Relaxed surfaces of BaAl2Si3S10 (P4/mcc)

Miller indices refer to the conventional cell with roughly a = 7.7 Å, c = 28.5 Å. A slab's termination, or an adsorbate's site, needn't be the most stable one. Unless it was free, the lattice is the bulk crystal's, which may come from another functional.

A (214) slab (32 Al, 16 Ba, 160 S and 48 Si atoms), relaxed in r2SCAN+rVV10 with the first 133 atoms held:
256
Lattice="17.1583 0 0 6.8633 31.6042 0 0 0 30.7718" pbc="T T F"
S 8.711 7.464 12.132
Si 15.442 12.372 12.234
Si 18.874 28.175 12.234
S 1.584 1.479 12.337
S 10.748 4.542 12.381
S 13.863 10.928 12.354
S 4.639 7.627 12.471
Al 3.432 15.696 12.537
Al 6.863 31.498 12.537
S 6.701 4.668 12.643
S 15.951 7.742 12.709
S 9.776 11.094 12.699
S 19.015 14.105 12.713
Si 5.147 3.216 12.84
Si 8.579 19.018 12.84
S 3.951 11.213 12.945
S 7.007 17.569 12.935
S 11.879 7.905 13.048
S 14.91 14.275 13.065
Si 10.295 6.473 13.174
Si 13.727 22.275 13.174
S 17.022 11.379 13.289
S 9.111 14.398 13.319
S 20.046 17.743 13.295
S 12.212 20.772 13.267
Ba 6.863 9.781 13.484
Al 15.442 9.794 13.477
Ba 10.295 25.583 13.484
Al 18.874 25.596 13.477
S 14.27 17.868 13.554
S 8.01 20.931 13.599
S 17.302 23.996 13.646
S 5.006 14.568 13.672
Si 3.432 13.118 13.78
Si 6.863 28.92 13.78
S 10.151 18.042 13.914
S 22.447 27.47 13.888
S 19.443 21.106 13.961
S 13.183 24.17 14.006
Al 5.147 0.639 14.082
Ba 13.727 0.653 14.076
Al 8.579 16.441 14.082
Ba 17.158 16.455 14.076
S 18.342 27.64 14.24
S 15.241 21.266 14.292
S 7.407 24.294 14.265
S 10.432 30.658 14.27
Si 10.295 3.961 14.385
Si 13.727 19.763 14.385
S 8.711 2.528 14.512
S 12.543 27.762 14.495
S 20.446 24.468 14.625
S 23.503 30.824 14.614
Si 15.442 7.218 14.72
Si 18.874 23.02 14.72
S 8.438 27.932 14.847
S 4.639 2.691 14.851
S 13.889 5.765 14.917
S 17.677 30.943 14.861
Al 3.432 10.54 15.023
Al 6.863 26.342 15.023
S 15.951 2.806 15.089
S 9.842 5.891 15.179
S 19.006 8.954 15.223
S 13.59 31.109 15.205
Si 8.579 13.863 15.325
Si 12.011 29.665 15.325
S 11.879 2.969 15.428
S 7 12.419 15.445
S 3.885 6.032 15.472
Al 10.295 1.384 15.628
S 14.934 9.118 15.562
Al 13.727 17.186 15.628
S 16.996 6.159 15.734
S 9.088 9.233 15.8
S 2.913 12.585 15.79
S 12.152 15.596 15.804
Si 15.442 4.706 15.931
Si 18.874 20.508 15.931
S 14.246 12.704 16.036
S 17.302 19.06 16.026
S 5.015 9.396 16.139
S 8.047 15.766 16.156
Si 3.432 7.963 16.265
Si 6.863 23.765 16.265
S 10.158 12.87 16.38
S 19.406 15.888 16.41
S 13.183 19.234 16.386
S 5.349 22.262 16.358
Al 8.579 11.285 16.568
Ba 17.158 11.271 16.575
S 7.407 19.358 16.645
Al 12.011 27.087 16.568
Ba 20.59 27.073 16.575
S 18.305 22.422 16.69
S 10.439 25.486 16.737
S 15.301 16.058 16.763
Si 13.727 14.608 16.871
Si 17.158 30.41 16.871
S 20.446 19.532 17.005
S 15.584 28.96 16.979
S 12.58 22.597 17.052
S 6.32 25.66 17.097
Ba 6.863 2.143 17.167
Al 15.442 2.129 17.173
Ba 10.295 17.945 17.167
Al 18.874 17.932 17.173
S 11.479 29.13 17.331
S 13.863 0.545 17.361
S 8.378 22.756 17.384
S 17.702 25.785 17.356
Si 3.432 5.451 17.476
Si 6.863 21.253 17.476
S 1.848 4.018 17.603
S 22.838 29.253 17.586
S 9.776 0.711 17.706
S 13.583 25.959 17.716
Si 8.579 8.708 17.811
Si 12.011 24.51 17.811
S 14.934 4.182 17.942
S 18.733 29.423 17.938
S 3.951 0.829 17.952
S 7.026 7.255 18.008
Al 13.727 12.03 18.114
Al 17.158 27.832 18.114
S 9.088 4.296 18.18
S 17.022 0.995 18.296
S 2.978 7.382 18.27
S 12.143 10.445 18.314
Si 18.874 15.353 18.416
Si 22.306 31.156 18.416
S 5.015 4.46 18.519
S 17.295 13.909 18.537
S 8.858 24.876 8.266
S 12.427 31.347 8.346
S 6.587 27.636 8.439
S 14.228 27.729 8.575
Al 7.914 29.362 8.654
S 7.908 31.454 8.814
S 9.812 28.214 9.034
S 15.812 6.342 9.093
S 17.425 3.092 9.25
Si 8.328 26.67 9.23
Al 13.363 29.687 9.152
S 8.635 12.486 9.691
S 9.394 16.177 9.684
Al 10.085 14.225 9.821
S 10.878 9.69 9.865
Si 16.56 4.788 10.08
S 15.992 12.824 10.24
S 18.903 19.334 10.315
S 20.04 22.817 10.302
Al 8.467 24.063 10.299
S 3.958 16.431 10.434
Ba 13.766 8.29 10.531
S 11.828 13.067 10.496
S 6.964 22.413 10.512
Ba 17.152 24.117 10.519
Si 20.279 20.878 10.591
Si 13.713 27.344 10.592
Ba 10.352 30.962 10.588
Si 10.309 11.609 10.682
S 12.128 25.905 10.778
S 9.117 19.589 10.87
Ba 6.911 15.146 10.977
S 17.025 16.627 10.97
Al 15.988 14.839 11.154
S 4.816 19.864 11.245
S 14.33 22.777 11.176
S 17.26 29.133 11.223
Si 17.14 2.389 11.3
Si 20.511 18.264 11.311
S 7.992 26.049 11.269
S 15.548 1.035 11.43
S 19.39 26.261 11.389
S 13.215 29.257 11.362
S 10.104 22.972 11.466
Al 18.598 30.844 11.523
Si 8.529 21.535 11.596
S 15.304 26.374 11.7
S 7.406 29.471 11.798
S 11.679 1.294 11.864
S 3.524 4.306 11.924
Al 10.297 9.062 11.948
Al 13.699 24.823 11.922
S 5.69 1.379 11.994
S 16.565 4.362 12.109
S 20.419 29.636 12.104
Si 4.979 5.736 12.257
Si 8.749 6.186 18.393
S 14.251 7.531 18.543
Al 3.417 2.86 18.731
S 10.201 7.621 18.728
S 8.032 10.545 18.653
Al 6.884 18.703 18.733
S 19.461 10.8 18.79
S 13.181 14.051 18.849
S 5.269 17.176 18.994
Si 12.053 21.99 19.054
S 15.344 10.863 19.185
S 18.335 17.268 19.244
S 10.481 20.551 19.183
Si 13.733 9.506 19.343
S 7.359 14.277 19.284
S 15.671 23.66 19.307
Si 17.142 25.239 19.314
S 12.598 17.475 19.373
S 3.265 14.423 19.521
S 6.291 20.757 19.471
Al 18.896 12.838 19.727
Ba 13.655 28.406 19.677
Al 22.365 28.654 19.726
S 11.463 23.935 19.776
S 20.667 27.105 19.815
S 8.465 17.616 19.862
Si 3.4 0.284 19.956
Si 17.334 22.581 19.958
S 5.42 24.057 19.966
Ba 10.228 12.566 20.078
Si 6.867 16.192 20.068
S 17.557 20.635 20.116
S 13.617 21.116 20.141
S 8.737 30.426 20.107
Ba 17.133 3.712 20.209
Ba 20.575 19.517 20.207
S 16.608 27.082 20.207
Al 12.122 19.459 20.348
S 18.693 24.129 20.351
S 21.831 30.705 20.422
Si 14.249 7.109 20.583
S 17.382 8.563 20.682
Si 18.866 10.198 20.724
S 2.859 2.184 20.799
Si 22.215 26.044 20.802
S 6.67 27.356 20.848
Al 10.459 29.245 20.779
S 11.17 27.294 20.878
S 11.921 30.972 20.949
Si 1.891 7.504 21.322
S 13.448 8.85 21.395
Si 12.279 16.853 21.414
Al 7.205 13.834 21.488
S 14.863 5.512 21.574
S 2.142 5.559 21.584
S 10.798 15.305 21.623
S 3.277 8.999 21.675
S 18.334 11.927 21.723
S 12.709 12.071 21.805
Si 21.676 23.514 21.759
Al 12.704 14.163 21.979
S 6.382 15.796 22.092
S 14.03 15.888 22.184
S 8.114 12.145 22.273
S 11.75 18.644 22.382
S 21.055 21.769 22.437
S 21.515 25.334 22.748

A (114) slab (24 Al, 12 Ba, 120 S and 36 Si atoms), relaxed in r2SCAN+rVV10 with the first 72 atoms held:
192
Lattice="10.8519 0 0 0 35.7975 0 0 0 28.8042" pbc="T T F"
S 6.476 11.842 12.215
S 9.802 11.865 12.185
S 4.376 29.741 12.215
S 1.05 29.763 12.185
Al 2.713 3.001 12.274
Al 8.139 3.001 12.274
Al 2.713 20.9 12.274
Al 8.139 20.9 12.274
S 2.72 0.793 12.681
S 8.132 15.266 12.712
S 8.132 18.692 12.681
S 2.72 33.165 12.712
Al 2.713 13.058 13.119
Al 8.139 13.058 13.119
Al 2.713 30.957 13.119
Al 8.139 30.957 13.119
S 1.05 4.195 13.207
S 4.376 4.217 13.178
S 6.476 22.116 13.178
S 9.802 22.093 13.207
S 2.731 10.845 13.523
S 8.12 28.744 13.523
S 2.652 7.365 13.568
S 8.2 25.264 13.568
Si 2.713 5.276 14.009
Si 8.139 5.276 14.009
S 1.051 14.254 14.039
S 4.375 14.262 14.028
Si 2.713 23.175 14.009
Si 8.139 23.175 14.009
S 6.477 32.161 14.028
S 9.801 32.153 14.039
Ba 0 1.369 14.441
S 2.72 17.418 14.352
Ba 0 19.267 14.441
S 8.132 35.317 14.352
S 8.157 3.197 14.515
S 2.694 21.096 14.515
S 9.756 6.422 14.805
S 1.096 24.321 14.805
S 6.522 6.348 14.902
Si 2.713 15.334 14.854
Si 8.139 15.334 14.854
S 4.33 24.247 14.902
Si 2.713 33.233 14.854
Si 8.139 33.233 14.854
S 8.12 9.572 15.192
S 2.731 27.471 15.192
Ba 5.426 11.401 15.267
Ba 5.426 29.3 15.267
S 8.146 13.25 15.355
S 2.706 31.149 15.355
Si 2.713 7.494 15.699
Si 8.139 7.494 15.699
S 6.477 16.414 15.669
S 9.801 16.406 15.68
Si 2.713 25.392 15.699
Si 8.139 25.392 15.699
S 1.051 34.305 15.68
S 4.375 34.313 15.669
S 2.774 5.404 16.14
S 8.078 23.303 16.14
S 2.694 1.925 16.185
S 8.157 19.823 16.185
S 1.05 8.552 16.53
S 4.376 8.575 16.5
S 6.476 26.474 16.5
S 9.802 26.451 16.53
Al 2.713 17.61 16.589
Al 8.139 17.61 16.589
Al 2.713 35.509 16.589
Al 8.139 35.509 16.589
S 1.431 14.881 7.856
S 9.421 32.78 7.856
S 7.854 4.086 8.187
S 2.998 21.985 8.187
S 8.174 0.746 8.433
S 2.678 18.644 8.433
Al 8.24 6.107 8.452
Al 2.612 24.006 8.452
Al 2.32 16.504 8.787
Al 8.531 34.403 8.787
S 9.866 7.515 8.91
S 0.986 25.413 8.91
S 6.531 7.486 8.951
S 4.321 25.385 8.951
S 8.086 14.031 9.243
S 2.766 31.93 9.243
S 8.125 10.651 9.251
S 2.727 28.55 9.251
Al 7.911 16.098 9.355
Al 2.941 33.997 9.355
Si 8.206 8.565 9.707
S 9.674 17.469 9.687
Si 2.646 26.464 9.707
S 1.178 35.368 9.687
S 2.732 6.385 9.765
S 6.357 17.589 9.796
S 8.12 24.284 9.765
S 4.495 35.488 9.796
Ba 5.435 4.529 9.93
Ba 5.417 22.428 9.93
S 2.694 2.794 10.037
S 8.158 20.693 10.037
Si 2.811 8.284 10.266
Si 8.041 26.183 10.266
Si 2.777 0.704 10.515
Si 8.158 0.729 10.54
Ba 10.839 14.46 10.474
Si 2.694 18.628 10.54
Si 8.075 18.602 10.515
Ba 0.013 32.359 10.474
S 1.192 9.549 10.647
S 9.66 27.448 10.647
S 4.43 9.539 10.684
S 6.421 27.437 10.684
S 2.833 12.803 10.862
S 8.019 30.702 10.862
S 2.642 16.553 11.029
S 8.21 34.451 11.029
S 6.489 1.79 11.425
S 9.823 1.809 11.434
Si 2.805 10.779 11.401
Si 8.15 10.788 11.368
S 1.029 19.708 11.434
S 4.363 19.689 11.425
Si 2.702 28.686 11.368
Si 8.047 28.677 11.401
S 8.097 5.228 11.898
S 8.214 8.717 11.855
S 2.755 23.126 11.898
S 2.638 26.615 11.855
S 2.684 11.959 17.005
S 2.76 15.42 17.015
S 8.167 29.858 17.005
S 8.092 33.319 17.015
Al 2.712 9.776 17.447
Al 8.152 9.759 17.402
Al 2.7 27.657 17.402
Al 8.14 27.675 17.447
S 9.854 0.861 17.539
S 0.997 18.76 17.539
S 6.513 0.991 17.555
S 4.339 18.89 17.555
S 8.325 4.08 17.861
S 8.156 7.573 17.867
S 2.527 21.978 17.861
S 2.696 25.471 17.867
Si 8.223 1.94 18.324
Si 2.753 2.003 18.274
S 9.809 11.027 18.298
S 6.5 11.053 18.294
Si 2.628 19.839 18.324
Si 8.099 19.902 18.274
S 1.043 28.926 18.298
S 4.352 28.951 18.294
Si 8.165 12.285 18.61
Si 2.687 30.184 18.61
Ba 5.475 15.886 18.731
Ba 5.376 33.785 18.731
S 2.751 -0.002 18.885
S 8.101 17.896 18.885
S 4.369 3.289 18.981
S 6.483 21.188 18.981
S 1.137 3.232 19.103
Si 2.594 12.085 19.145
S 9.715 21.131 19.103
Si 8.258 29.984 19.145
S 8.188 14.15 19.244
S 2.663 32.049 19.244
Si 2.747 4.526 19.378
Ba 0.064 7.885 19.417
Si 8.105 22.424 19.378
Ba 10.788 25.784 19.417
S 2.553 9.998 19.694
S 8.298 27.896 19.694
Si 8.757 4.121 19.893
S 0.965 13.24 19.878
Si 2.095 22.02 19.893
S 9.887 31.139 19.878
S 2.796 6.403 19.985
S 4.279 13.1 19.981
S 8.056 24.301 19.985
S 6.573 30.999 19.981
Al 2.634 14.6 20.329
Al 8.217 32.499 20.329
S 8.391 2.162 20.486
S 2.461 20.061 20.486
S 3.152 16.601 20.607
S 7.7 34.499 20.607
S 9.407 5.594 21.045
S 1.444 23.492 21.045

A (104) slab (24 Al, 12 Ba, 120 S and 36 Si atoms), relaxed in r2SCAN+rVV10 with the first 84 atoms held:
192
Lattice="7.6734 0 0 0 41.863 0 0 0 31.4351" pbc="T T F"
Si 3.837 8.731 12.285
Si 3.837 29.663 12.285
S 1.18 2.089 12.486
S 4.937 10.549 12.501
S 6.493 23.02 12.486
S 2.736 31.481 12.501
Al 0 3.973 12.797
Al 0 24.904 12.797
S 1.163 5.875 13.099
S 2.666 18.36 13.118
S 6.51 26.806 13.099
S 5.007 39.291 13.118
Si 3.837 20.145 13.307
Si 3.837 41.077 13.307
S 5.007 0.999 13.497
S 6.51 13.484 13.516
S 2.666 21.93 13.497
S 1.163 34.415 13.516
Al 0 15.386 13.818
Al 0 36.317 13.818
S 2.736 8.809 14.114
S 6.493 17.27 14.129
S 4.937 29.741 14.114
S 1.18 38.202 14.129
Si 3.837 10.627 14.33
Si 3.837 31.559 14.33
S 2.648 12.395 14.526
S 5.026 33.327 14.526
S 6.51 4.131 14.716
S 1.163 25.063 14.716
Si 0 5.918 14.894
Si 0 26.85 14.894
S 5.007 20.2 15.102
S 2.666 41.131 15.102
S 6.487 7.673 15.168
S 1.187 28.604 15.168
Ba 0 1.17 15.417
Al 3.837 1.16 15.406
Ba 0 22.102 15.417
Al 3.837 22.091 15.406
S 2.648 3.043 15.726
S 1.18 15.554 15.72
S 5.026 23.974 15.726
S 6.493 36.485 15.72
Si 0 17.332 15.916
Si 0 38.263 15.916
S 5.026 10.69 16.107
S 1.18 19.11 16.113
S 2.648 31.621 16.107
S 6.493 40.042 16.113
Ba 0 12.562 16.416
Al 3.837 12.573 16.427
Ba 0 33.494 16.416
Al 3.837 33.504 16.427
S 1.187 6.06 16.665
S 5.007 14.464 16.731
S 6.487 26.991 16.665
S 2.666 35.396 16.731
Si 0 7.814 16.939
Si 0 28.746 16.939
S 1.163 9.601 17.117
S 6.51 30.533 17.117
S 5.026 1.337 17.307
S 2.648 22.269 17.307
Si 3.837 3.105 17.503
Si 3.837 24.037 17.503
S 4.937 4.923 17.719
S 6.493 17.394 17.704
S 2.736 25.855 17.719
S 1.18 38.325 17.704
Al 0 19.278 18.015
Al 0 40.21 18.015
S 1.163 0.249 18.317
S 2.666 12.733 18.336
S 6.51 21.18 18.317
S 5.007 33.665 18.336
Si 3.837 14.519 18.526
Si 3.837 35.45 18.526
S 6.51 7.858 18.734
S 2.666 16.304 18.715
S 1.163 28.789 18.734
S 5.007 37.236 18.715
Al 0 9.76 19.036
Al 0 30.691 19.036
S 4.595 3.105 7.295
S 3.078 24.037 7.295
S 5.162 6.548 8.322
S 2.511 27.479 8.322
Si 4.207 4.652 8.39
S 3.275 14.368 8.445
S 6.522 18.937 8.404
Si 3.466 25.583 8.39
S 4.399 35.3 8.445
S 1.152 39.869 8.404
S 1.305 2.005 8.93
Al 7.121 20.865 8.909
S 6.368 22.936 8.93
Al 0.553 41.797 8.909
S 6.786 9.671 9.085
S 0.888 30.602 9.085
S 2.689 17.85 9.325
S 4.985 38.781 9.325
Si 3.637 15.98 9.469
Si 4.037 36.912 9.469
S 2.737 4.927 9.892
S 4.936 25.858 9.892
S 6.45 13.16 10
S 1.223 34.091 10
Si 7.313 11.272 10.113
Si 0.36 32.203 10.113
Al 3.916 6.817 10.182
Al 3.757 27.749 10.182
Ba 0.059 6.848 10.252
Ba 7.615 27.78 10.252
S 6.571 0.266 10.421
S 1.103 21.197 10.421
S 2.705 8.687 10.472
S 4.969 29.618 10.472
Si 0.059 2.041 10.637
Si 7.615 22.972 10.637
S 6.554 3.845 10.848
S 1.119 24.776 10.848
S 4.993 16.211 11.074
Ba 7.67 18.152 11.089
S 2.68 37.142 11.074
Ba 0.003 39.083 11.089
Al 3.875 18.185 11.215
Al 3.799 39.117 11.215
S 5.008 20.085 11.521
S 2.666 41.016 11.521
S 1.095 11.527 11.585
S 6.578 32.458 11.585
Si 0.014 13.406 11.759
Si 7.66 34.338 11.759
S 1.195 15.145 11.889
S 6.479 36.077 11.889
S 5.063 6.988 12.104
S 2.611 27.92 12.104
S 2.696 3.212 19.321
S 6.477 11.622 19.284
S 4.977 24.144 19.321
S 1.196 32.553 19.284
Si 3.818 5.005 19.531
Si 3.856 25.937 19.531
S 2.672 6.827 19.73
S 5.001 27.759 19.73
S 1.194 19.529 19.946
S 6.48 40.46 19.946
Si 7.665 0.333 20.077
Si 0.009 21.265 20.077
S 6.589 2.215 20.248
S 1.084 23.147 20.248
S 5.01 14.587 20.31
S 2.664 35.518 20.31
Al 3.873 16.483 20.618
Al 3.801 37.415 20.618
Ba 7.668 16.535 20.736
Ba 0.006 37.466 20.736
S 4.982 18.464 20.755
S 2.691 39.396 20.755
S 1.123 9.936 20.979
S 6.55 30.867 20.979
Si 7.558 11.7 21.156
Si 0.115 32.631 21.156
S 5.022 5.051 21.276
Al 4.225 7.141 21.284
S 2.651 25.983 21.276
Al 3.448 28.072 21.284
S 1.04 13.485 21.369
S 6.633 34.417 21.369
Si 0.373 2.476 21.719
Ba 7.666 6.974 21.673
Si 7.301 23.407 21.719
Ba 0.007 27.906 21.673
S 1.233 0.585 21.834
S 6.44 21.517 21.834
S 5.185 8.586 22.401
Si 3.634 18.686 22.367
S 2.488 29.518 22.401
Si 4.039 39.618 22.367
S 2.684 16.818 22.506
S 4.99 37.75 22.506
S 0.9 4.073 22.752
S 6.284 11.763 22.845
S 6.774 25.004 22.752
S 1.389 32.695 22.845
Al 7.048 13.826 22.863
Al 0.626 34.757 22.863
S 6.492 15.756 23.412
S 3.277 20.293 23.401
S 1.181 36.688 23.412
S 4.396 41.225 23.401
